Relaxed surfaces of WNb20O53 (P4/m)

Miller indices refer to the conventional cell with roughly a = 17.1 Å, c = 3.9 Å. A slab's termination, or an adsorbate's site, needn't be the most stable one. Unless it was free, the lattice is the bulk crystal's, which may come from another functional.

A (100) slab (20 Nb, 53 O and 1 W atoms), relaxed in r2SCAN:
74
Lattice="3.8532 0 0 0 17.2156 0 0 0 32.9177" pbc="T T F"
O 1.927 2.722 7.234
O 1.927 15.057 8.798
Nb 1.927 2.727 8.917
O 1.927 0.719 9.298
O 1.927 4.629 9.333
O 1.927 10.682 9.578
O 0 2.645 9.735
Nb 1.927 16.247 10.007
O 1.927 7.239 10.52
O 0 16.063 10.678
Nb 1.927 5.609 10.967
Nb 1.927 11.248 11.164
O 0 4.95 11.344
O 1.927 3.056 11.578
O 0 11.939 11.571
Nb 0 2.925 11.756
O 0 1.069 12.269
O 1.927 9.785 12.273
O 1.927 16.263 12.326
Nb 0 16.441 12.714
O 0 14.431 13.019
O 1.927 5.846 13.089
O 1.927 12.221 13.481
Nb 0 12.722 13.644
O 0 3.356 13.67
O 0 10.515 14.082
Nb 1.927 10.003 14.296
O 1.927 8.157 14.632
O 0 16.746 14.612
Nb 1.927 6.265 14.835
O 0 5.797 15.1
O 0 13.071 15.436
Nb 0 3.673 15.503
O 1.927 4.139 15.477
O 0 1.84 15.986
O 1.927 10.618 16.015
W 0 0 16.459
O 1.927 0 16.459
O 1.927 6.597 16.902
O 0 15.376 16.931
O 1.927 13.077 17.44
Nb 0 13.543 17.415
O 0 4.144 17.481
O 0 11.418 17.817
Nb 1.927 10.95 18.083
O 0 0.469 18.306
O 1.927 9.058 18.285
Nb 1.927 7.212 18.622
O 0 6.7 18.836
O 0 13.859 19.248
Nb 0 4.493 19.274
O 1.927 4.995 19.437
O 1.927 11.37 19.829
O 0 2.784 19.899
Nb 0 0.774 20.204
O 1.927 0.953 20.592
O 1.927 7.43 20.645
O 0 16.147 20.649
Nb 0 14.291 21.162
O 0 5.276 21.347
O 1.927 14.159 21.339
O 0 12.265 21.574
Nb 1.927 5.967 21.753
Nb 1.927 11.606 21.951
O 0 1.153 22.24
O 1.927 9.977 22.398
Nb 1.927 0.968 22.91
O 0 14.571 23.183
O 1.927 6.534 23.34
O 1.927 12.587 23.585
O 1.927 16.497 23.619
Nb 1.927 14.489 24.001
O 1.927 2.159 24.119
O 1.927 14.494 25.684

A (101) slab (60 Nb, 159 O and 3 W atoms), relaxed in r2SCAN with the first 78 atoms held:
222
Lattice="17.2156 0 0 0 17.6415 0 0 0 25.976" pbc="T T F"
O 13.076 2.276 10.923
O 6.67 1.64 11.066
O 10.545 0.884 11.235
O 0 1.262 11.15
O 4.139 0.248 11.377
Nb 6.27 17.207 11.53
O 14.875 8.193 11.573
Nb 10.033 16.793 11.623
O 8.147 16.97 11.583
O 1.446 7.332 11.766
O 12.302 16.155 11.765
O 12.43 6.75 11.896
O 5.796 15.506 11.911
Nb 14.34 6.102 12.041
O 5.192 6.354 11.985
O 16.249 5.778 12.114
O 10.096 14.825 12.063
O 16.176 14.864 12.054
Nb 0.811 5.316 12.217
O 2.817 14.109 12.223
O 2.778 4.9 12.31
Nb 11.562 13.65 12.326
O 13.919 4.394 12.423
Nb 4.528 4.49 12.402
O 13.733 13.248 12.416
Nb 5.384 13.387 12.385
O 6.671 3.967 12.519
O 6.945 12.766 12.524
Nb 15.476 12.786 12.52
O 0.462 3.486 12.627
O 0.387 12.395 12.607
O 11.427 3.095 12.714
Nb 2.163 11.894 12.719
O 4.18 11.956 12.705
O 10.925 12.127 12.667
O 4.196 2.627 12.819
O 15.369 2.134 12.929
Nb 13.492 2.474 12.853
O 15.234 10.954 12.93
W 0 1.683 13.03
O 1.847 1.232 13.131
O 1.981 10.054 13.131
O 13.019 0.74 13.242
Nb 3.723 0.892 13.207
O 5.788 0.272 13.346
Nb 15.052 9.114 13.341
O 6.29 8.881 13.394
O 13.036 9.052 13.355
O 16.753 17.522 13.434
Nb 1.739 8.222 13.541
O 10.271 8.242 13.537
O 16.828 8.613 13.453
O 10.545 17.041 13.542
O 3.482 7.76 13.644
O 3.297 16.614 13.637
Nb 5.654 7.358 13.734
Nb 11.832 7.621 13.676
Nb 12.687 16.518 13.658
O 14.399 6.899 13.837
Nb 16.405 15.692 13.843
O 14.437 16.108 13.75
O 0.967 15.23 13.947
O 1.039 6.144 14.006
O 7.12 6.183 13.997
Nb 2.876 14.906 14.019
O 11.42 5.502 14.15
O 12.024 14.654 14.076
O 4.786 14.258 14.164
O 4.914 4.853 14.295
O 15.769 13.676 14.295
Nb 7.183 4.215 14.438
Nb 10.946 3.801 14.53
O 9.069 4.038 14.478
O 2.341 12.815 14.487
O 13.076 3.118 14.683
O 6.67 2.482 14.826
O 0 2.104 14.91
O 10.545 1.726 14.995
O 10.047 15.843 6.574
O 6.492 16.648 6.77
O 0.085 0.705 7.433
O 16.452 4.79 7.727
O 5.508 14.109 7.728
O 15.065 7.208 7.938
O 10.533 13.188 7.864
O 2.656 3.905 7.965
O 13.991 3.411 8.133
O 12.744 5.792 8.112
O 1.449 6.507 8.109
O 14.047 12.433 8.086
Nb 10.1 15.056 8.072
O 3.794 11.084 8.165
O 0.364 11.558 8.221
O 12.258 15.08 8.16
Nb 6.462 15.721 8.19
O 4.965 5.376 8.26
Nb 14.566 5.412 8.262
O 4.173 1.543 8.497
Nb 0.966 4.633 8.455
O 16.291 13.996 8.471
Nb 4.542 3.632 8.641
O 2.655 13.253 8.617
O 8.209 15.192 8.619
Nb 5.1 12.497 8.669
O 6.386 3.095 8.772
Nb 15.751 12.124 8.775
Nb 12.153 12.649 8.769
O 13.047 0.024 8.945
O 6.583 11.709 8.861
O 11.502 2.303 8.991
Nb 2.081 11.189 8.956
W 17.137 1.07 9.09
Nb 13.442 1.932 9.091
O 0.455 2.825 9.088
O 15.33 10.189 9.13
O 15.311 1.389 9.251
O 1.901 9.351 9.323
O 11.849 11.072 9.305
O 3.417 15.848 9.331
O 10.41 7.226 9.447
O 6.19 7.982 9.45
Nb 3.617 0.151 9.527
O 1.853 0.484 9.536
Nb 15.094 8.383 9.531
O 13.194 8.041 9.588
O 16.738 16.77 9.57
O 5.802 16.987 9.594
Nb 1.652 7.473 9.718
Nb 12.674 15.984 9.689
Nb 11.925 6.568 9.785
O 16.874 7.82 9.798
O 10.589 16.211 9.759
Nb 5.439 6.533 9.884
O 3.452 7.043 9.928
Nb 16.312 15.088 10.012
O 14.554 5.677 10.094
Nb 2.76 14.275 10.12
O 14.392 15.343 10.056
O 6.864 5.256 10.213
O 1.04 5.272 10.257
O 11.453 4.644 10.404
O 4.732 13.368 10.393
O 12.067 13.722 10.358
O 0.989 14.608 10.356
O 9.031 3.207 10.543
Nb 7.15 3.351 10.54
O 4.509 3.867 10.481
O 15.74 12.618 10.557
Nb 10.904 2.904 10.669
O 2.247 11.827 10.705
O 4.06 1.016 15.156
Nb 6.358 0.445 15.283
O 14.995 9.449 15.323
O 8.198 0.138 15.398
Nb 10.092 0.003 15.462
O 16.097 5.651 15.514
O 1.556 8.689 15.461
O 5.8 16.367 15.627
O 12.65 17.151 15.581
O 5.055 7.205 15.707
O 12.537 7.536 15.673
Nb 14.461 6.476 15.849
O 16.23 15.971 15.832
O 10.325 15.724 15.861
O 2.66 5.297 15.967
Nb 0.78 5.689 16.018
O 2.646 15.339 15.981
O 13.8 14.006 16.147
Nb 11.757 14.475 16.149
Nb 5.32 14.459 16.238
O 6.572 4.751 16.33
Nb 4.495 4.969 16.336
O 0.341 13.248 16.283
Nb 15.562 13.506 16.336
O 15.338 2.859 16.498
Nb 13.562 3.162 16.545
O 11.369 3.975 16.49
Nb 2.149 12.708 16.532
O 4.033 12.993 16.483
O 11.053 12.998 16.576
O 6.829 13.788 16.577
O 1.895 1.932 16.704
W 0.15 2.302 16.679
O 5.267 9.84 16.809
O 13.696 5.085 16.868
O 15.297 11.705 16.888
O 5.77 1.022 17.047
Nb 3.921 1.386 16.993
O 0.389 4.098 17.12
O 14.895 7.631 17.142
O 10.67 9.245 17.137
Nb 15.176 9.812 17.095
O 1.937 10.905 17.056
O 4.175 3.285 17.153
O 0.766 7.007 17.211
Nb 1.49 9.037 17.225
O 10.796 0.252 17.281
Nb 4.983 8.248 17.316
Nb 12.114 8.399 17.359
Nb 12.624 17.357 17.422
O 16.775 0.925 17.617
O 13.018 1.793 17.605
O 8.953 5.706 17.573
Nb 16.232 16.364 17.648
O 16.893 9.452 17.849
Nb 2.676 15.644 17.796
O 12.245 15.604 17.799
Nb 10.73 5.194 17.917
O 4.829 5.882 17.875
O 4.506 15.266 17.903
O 3.234 0.006 18.01
Nb 7.045 5.849 18.019
O 3.077 8.451 17.999
O 13.511 9.673 17.951
O 15.788 14.558 17.962
O 2.176 13.847 18.142
O 14.542 17.121 18.06
O 6.605 7.715 18.222
O 11.676 6.829 18.336
O 0.795 16.275 18.29
O 10.788 4.265 19.337
O 6.983 5.026 19.5
